Relaxed crystal structures

PbBi4S7 (Cm), relaxed in r2SCAN+rVV10:
{"group": "Cm", "cell": {"a": 13.315, "b": 4.005, "c": 12.092, "beta": 105.34}, "sites": [["Pb", "2a", 0, 0, 0], ["Bi", "2a", 0.2222, 0, 0.775], ["Bi", "2a", 0.3343, 0, 0.2128], ["Bi", "2a", 0.4632, 0, 0.636], ["Bi", "2a", 0.6425, 0, 0.3684], ["S", "2a", 0.0736, 0, 0.5598], ["S", "2a", 0.2885, 0, 0.4283], ["S", "2a", 0.3529, 0, 0.994], ["S", "2a", 0.6081, 0, 0.842], ["S", "2a", 0.6837, 0, 0.1632], ["S", "2a", 0.8632, 0, 0.7361], ["S", "2a", 0.9944, 0, 0.2466]]}

Pb3Bi2S6 (C2/m), relaxed in r2SCAN+rVV10:
{"group": "C2/m", "cell": {"a": 13.532, "b": 4.076, "c": 20.948, "beta": 92.71}, "sites": [["Pb", "4i", 0.0775, 0, 0.3642], ["Pb", "4i", 0.174, 0, 0.7638], ["Pb", "4i", 0.3643, 0, 0.0456], ["Bi", "4i", 0.0959, 0, 0.1352], ["Bi", "4i", 0.3589, 0, 0.4506], ["S", "2a", 0, 0, 0], ["S", "2c", 0, 0, 0.5], ["S", "4i", 0.183, 0, 0.2504], ["S", "4i", 0.2661, 0, 0.8978], ["S", "4i", 0.2697, 0, 0.5822], ["S", "4i", 0.4355, 0, 0.3358], ["S", "4i", 0.4641, 0, 0.1637]]}

Bi2InS4 (Pbam), relaxed in r2SCAN+rVV10:
{"group": "Pbam", "cell": {"a": 7.25, "b": 12.312, "c": 3.781}, "sites": [["Bi", "4g", 0.1031, 0.3431, 0], ["In", "2b", 0, 0, 0.5], ["S", "4g", 0.2429, 0.0433, 0], ["S", "4h", 0.1239, 0.7971, 0.5]]}
